Relaxed structures: Pnma MoO3(100) on Fm-3m BaF2(111)

6 cells of MoO3(100) on 5 of BaF2(111), with [001] along [1-21]; the film is strained by −1.6% and −3.4% in the plane and +3.1% along its normal. The learned potential PET-MAD placed the film on the substrate, for up to three pairs of terminations. DFT then relaxed up to 6 Å on each side of the interface, with the rest of the substrate held and the rest of the film rigid, and the same atoms of each slab alone.

The interface (30 Ba, 60 F, 36 Mo and 108 O atoms), relaxed in r2SCAN+rVV10:
234
Lattice="0 7.5386 0 -10.881 -3.7693 0 0 0 56" pbc="T T F"
F -8.704 -0.002 6.929
F -4.352 -0.002 6.929
F -6.528 3.768 6.929
F -2.176 3.768 6.929
F 0 7.537 6.929
Ba -8.708 -2.518 7.754
Ba -6.532 1.251 7.754
Ba -2.179 1.251 7.754
Ba -4.355 5.02 7.754
Ba -0.003 5.02 7.754
F -6.529 -1.26 8.661
F -8.706 2.509 8.661
F -4.353 2.509 8.661
F -0.001 2.509 8.661
F -2.177 6.278 8.661
F -8.704 -2.511 10.398
F -6.528 1.258 10.398
F -2.175 1.258 10.398
F -4.352 5.028 10.398
F 0.001 5.027 10.398
Ba -6.533 -1.257 11.308
Ba -8.709 2.512 11.308
Ba -4.357 2.512 11.308
Ba -0.004 2.512 11.308
Ba -2.181 6.282 11.308
F -8.705 0 12.209
F -4.352 0 12.209
F 0 0 12.209
F -6.529 3.769 12.209
F -2.176 3.769 12.209
F -6.529 -1.256 13.986
F -8.705 2.513 13.986
F -4.352 2.513 13.986
F 0 2.513 13.986
F -2.176 6.282 13.986
Ba -8.705 0 14.874
Ba -4.352 0 14.874
Ba 0 0 14.874
Ba -6.529 3.769 14.874
Ba -2.176 3.769 14.874
F -8.705 -2.513 15.762
F -6.529 1.256 15.762
F -2.176 1.256 15.762
F -4.352 5.026 15.762
F 0 5.026 15.762
F -8.705 0 17.539
F -4.352 0 17.539
F 0 0 17.539
F -6.529 3.769 17.539
F -2.176 3.769 17.539
Ba -8.705 -2.513 18.428
Ba -6.529 1.256 18.428
Ba -2.176 1.256 18.428
Ba -4.352 5.026 18.428
Ba 0 5.026 18.428
F -6.529 -1.256 19.316
F -8.705 2.513 19.316
F -4.352 2.513 19.316
F 0 2.513 19.316
F -2.176 6.282 19.316
F -8.705 -2.513 21.093
F -6.529 1.256 21.093
F -2.176 1.256 21.093
F -4.352 5.026 21.093
F 0 5.026 21.093
Ba -6.527 -1.258 21.986
Ba -8.704 2.52 21.988
Ba -4.355 2.517 21.988
Ba -0.002 2.512 21.986
Ba -2.173 6.286 21.988
F -8.705 0.005 22.874
F -4.353 0.004 22.888
F -0.001 0.002 22.913
F -6.528 3.77 22.915
F -2.175 3.773 22.892
F -6.524 -1.259 24.632
F -8.704 2.542 24.632
F -4.36 2.532 24.634
F -0.006 2.512 24.633
F -2.167 6.298 24.634
Ba -8.704 0.02 25.508
Ba -4.356 0.017 25.527
Ba -2.172 3.785 25.532
Ba -0.002 0.006 25.561
Ba -6.526 3.774 25.564
F -8.707 -2.488 26.39
F -10.856 1.263 26.381
F -6.548 1.262 26.382
F -2.206 1.275 26.382
F -4.325 5.046 26.383
O -5.036 -0.535 28.342
O -8.651 2.913 28.295
O -5.026 3.003 28.304
O -1.387 3.206 28.336
O -1.396 6.799 28.307
O -8.649 -0.447 28.363
Mo -8.651 -0.727 30.006
Mo -5.022 -0.732 29.997
Mo -8.651 2.994 29.96
Mo -5.029 3.008 29.971
Mo -1.4 3.034 29.995
Mo -1.392 6.781 29.974
O -8.653 -2.49 30.109
O -1.404 1.281 30.205
O -5.022 5.05 30.183
O -1.389 5.056 30.339
O -8.65 1.292 30.413
O -5.029 1.288 30.358
O -10.463 3.283 30.527
O -6.84 3.285 30.525
O -3.214 3.267 30.549
O -10.465 -0.517 30.582
O -6.838 -0.519 30.586
O -3.209 -0.5 30.554
O -8.652 -0.582 32.457
O -5.023 -0.561 32.455
O -8.652 3.243 32.456
O -5.027 3.222 32.456
O -1.401 3.211 32.455
O -1.396 6.989 32.455
O -10.476 -2.339 32.73
O -6.83 -2.339 32.731
O -10.456 1.43 32.73
O -6.846 1.43 32.73
O -3.215 1.43 32.728
O -3.208 5.2 32.73
Mo -10.468 -0.308 33.021
Mo -6.838 -0.308 33.021
Mo -3.207 -0.307 33.022
Mo -10.464 3.464 33.023
Mo -6.84 3.463 33.022
Mo -3.216 3.462 33.022
O -10.466 -0.402 34.688
O -6.839 -0.402 34.688
O -3.212 -0.402 34.688
O -10.466 3.367 34.688
O -6.839 3.367 34.688
O -3.212 3.367 34.688
O -8.653 -2.288 35.344
O -8.653 1.481 35.344
O -5.026 1.481 35.344
O -1.399 1.481 35.344
O -5.026 5.25 35.344
O -1.399 5.25 35.344
Mo -8.652 -2.19 37.014
Mo -8.652 1.58 37.014
Mo -5.025 1.58 37.014
Mo -1.398 1.58 37.014
Mo -5.025 5.349 37.014
Mo -1.398 5.349 37.014
O -8.652 -0.447 37.297
O -5.025 -0.447 37.297
O -1.398 -0.447 37.297
O -8.652 3.322 37.297
O -5.025 3.322 37.297
O -1.398 3.322 37.297
O -10.466 -2.426 37.583
O -10.466 1.343 37.583
O -6.838 1.344 37.583
O -3.212 1.344 37.583
O -6.838 5.113 37.583
O -3.212 5.113 37.583
O -8.646 -2.405 39.465
O -8.646 1.365 39.465
O -5.019 1.365 39.465
O -1.392 1.365 39.465
O -5.019 5.134 39.465
O -1.392 5.134 39.465
O -10.46 -0.614 39.749
O -6.833 -0.614 39.749
O -3.206 -0.614 39.749
O -10.46 3.155 39.749
O -6.833 3.155 39.749
O -3.206 3.155 39.749
Mo -10.459 -2.642 40.035
Mo -10.459 1.128 40.035
Mo -6.832 1.128 40.035
Mo -3.205 1.128 40.035
Mo -6.832 4.897 40.035
Mo -3.205 4.897 40.035
O -10.458 -2.542 41.704
O -10.458 1.228 41.704
O -6.831 1.228 41.704
O -3.204 1.228 41.704
O -6.831 4.997 41.704
O -3.204 4.997 41.704
O -8.646 -0.656 42.361
O -5.019 -0.656 42.361
O -8.646 3.113 42.361
O -5.019 3.113 42.361
O -1.392 3.113 42.361
O -1.392 6.883 42.361
Mo -8.648 -0.747 44.028
Mo -5.021 -0.747 44.028
Mo -8.648 3.022 44.028
Mo -5.021 3.022 44.028
Mo -1.394 3.022 44.028
Mo -1.394 6.792 44.028
O -8.658 -2.486 44.323
O -8.658 1.284 44.323
O -5.03 1.284 44.323
O -1.403 1.284 44.323
O -5.03 5.053 44.323
O -1.403 5.053 44.323
O -10.467 -0.514 44.592
O -6.84 -0.513 44.592
O -3.213 -0.513 44.592
O -10.467 3.256 44.592
O -6.84 3.256 44.592
O -3.213 3.256 44.592
O -8.653 -0.569 46.499
O -5.026 -0.569 46.499
O -8.653 3.201 46.499
O -5.026 3.201 46.499
O -1.399 3.201 46.499
O -1.399 6.97 46.499
O -10.468 -2.361 46.786
O -6.841 -2.361 46.786
O -10.468 1.408 46.786
O -6.841 1.408 46.786
O -3.214 1.408 46.786
O -3.214 5.178 46.786
Mo -10.466 -0.333 47.076
Mo -6.839 -0.333 47.076
Mo -3.212 -0.333 47.076
Mo -10.466 3.436 47.076
Mo -6.839 3.436 47.076
Mo -3.212 3.436 47.076
O -10.465 -0.427 48.738
O -6.838 -0.427 48.738
O -3.211 -0.427 48.738
O -10.465 3.342 48.738
O -6.838 3.342 48.738
O -3.211 3.342 48.738

The strained slab of Pnma MoO3(100) alone (36 Mo and 108 O atoms), relaxed in r2SCAN+rVV10:
144
Lattice="0 7.5386 0 -10.881 -3.7693 0 0 0 33.6" pbc="T T F"
O -8.651 -0.717 6.65
O -5.022 -0.523 6.642
O -5.023 3.05 6.65
O -8.649 3.243 6.642
O -1.395 3.254 6.642
O -1.397 6.812 6.649
Mo -8.648 -0.73 8.314
Mo -5.027 -0.703 8.297
Mo -5.021 3.038 8.314
Mo -8.655 3.066 8.297
Mo -1.401 3.067 8.297
Mo -1.394 6.807 8.314
O -8.687 1.312 8.498
O -1.433 1.312 8.489
O -5.059 5.081 8.495
O -8.616 -2.457 8.681
O -4.989 1.313 8.684
O -1.362 5.082 8.688
O -10.466 -0.51 8.88
O -3.212 -0.509 8.879
O -6.836 -0.439 8.876
O -10.463 3.331 8.875
O -6.839 3.26 8.879
O -3.208 3.33 8.876
O -5.022 -0.645 10.788
O -8.648 -0.418 10.779
O -1.394 -0.418 10.779
O -8.649 3.125 10.788
O -1.395 3.124 10.788
O -5.021 3.352 10.779
O -10.348 -2.321 11.066
O -6.945 -2.322 11.056
O -10.573 1.448 11.056
O -6.723 1.449 11.065
O -3.32 1.448 11.057
O -3.094 5.218 11.065
Mo -10.473 -0.289 11.348
Mo -6.823 -0.288 11.348
Mo -3.219 -0.288 11.348
Mo -10.45 3.482 11.348
Mo -6.846 3.481 11.348
Mo -3.196 3.482 11.348
O -10.462 -0.387 13.014
O -6.835 -0.387 13.014
O -3.208 -0.387 13.014
O -10.462 3.382 13.014
O -6.835 3.382 13.014
O -3.208 3.382 13.014
O -8.65 -2.273 13.67
O -8.65 1.496 13.67
O -5.023 1.496 13.67
O -1.396 1.496 13.67
O -5.023 5.265 13.67
O -1.396 5.265 13.67
Mo -8.648 -2.175 15.339
Mo -8.648 1.594 15.339
Mo -5.021 1.594 15.339
Mo -1.394 1.594 15.339
Mo -5.021 5.364 15.339
Mo -1.394 5.364 15.339
O -8.648 -0.433 15.623
O -5.021 -0.433 15.623
O -1.394 -0.432 15.623
O -8.648 3.337 15.623
O -5.021 3.337 15.623
O -1.394 3.337 15.623
O -10.462 -2.411 15.908
O -10.462 1.358 15.908
O -6.835 1.358 15.908
O -3.208 1.358 15.908
O -6.835 5.128 15.908
O -3.208 5.128 15.908
O -8.643 -2.39 17.791
O -8.643 1.38 17.791
O -5.016 1.38 17.791
O -1.389 1.38 17.791
O -5.016 5.149 17.791
O -1.389 5.149 17.791
O -10.457 -0.6 18.074
O -6.83 -0.599 18.074
O -3.203 -0.599 18.074
O -10.457 3.17 18.074
O -6.83 3.17 18.074
O -3.203 3.17 18.074
Mo -10.456 -2.627 18.361
Mo -10.456 1.143 18.361
Mo -6.829 1.143 18.361
Mo -3.202 1.143 18.361
Mo -6.829 4.912 18.361
Mo -3.202 4.912 18.361
O -10.455 -2.527 20.029
O -10.455 1.242 20.029
O -6.828 1.242 20.029
O -3.201 1.242 20.029
O -6.828 5.012 20.029
O -3.201 5.012 20.029
O -8.643 -0.641 20.686
O -5.016 -0.641 20.686
O -8.643 3.128 20.686
O -5.016 3.128 20.686
O -1.389 3.128 20.686
O -1.389 6.898 20.686
Mo -8.645 -0.732 22.354
Mo -5.018 -0.732 22.354
Mo -8.645 3.037 22.354
Mo -5.018 3.037 22.354
Mo -1.391 3.037 22.354
Mo -1.391 6.806 22.354
O -8.654 -2.471 22.649
O -8.654 1.299 22.649
O -5.027 1.299 22.649
O -1.4 1.298 22.649
O -5.027 5.068 22.649
O -1.4 5.068 22.649
O -10.464 -0.499 22.918
O -6.837 -0.499 22.918
O -3.21 -0.499 22.918
O -10.464 3.271 22.918
O -6.837 3.271 22.918
O -3.21 3.271 22.918
O -8.65 -0.554 24.824
O -5.023 -0.554 24.824
O -8.65 3.215 24.824
O -5.023 3.215 24.824
O -1.396 3.215 24.824
O -1.396 6.985 24.824
O -10.464 -2.346 25.112
O -6.838 -2.346 25.112
O -10.464 1.423 25.112
O -6.838 1.423 25.112
O -3.211 1.423 25.112
O -3.211 5.192 25.112
Mo -10.463 -0.318 25.402
Mo -6.835 -0.318 25.402
Mo -3.208 -0.318 25.402
Mo -10.463 3.451 25.402
Mo -6.835 3.451 25.402
Mo -3.208 3.451 25.402
O -10.462 -0.412 27.064
O -6.835 -0.412 27.064
O -3.208 -0.412 27.064
O -10.462 3.357 27.064
O -6.835 3.357 27.064
O -3.208 3.357 27.064
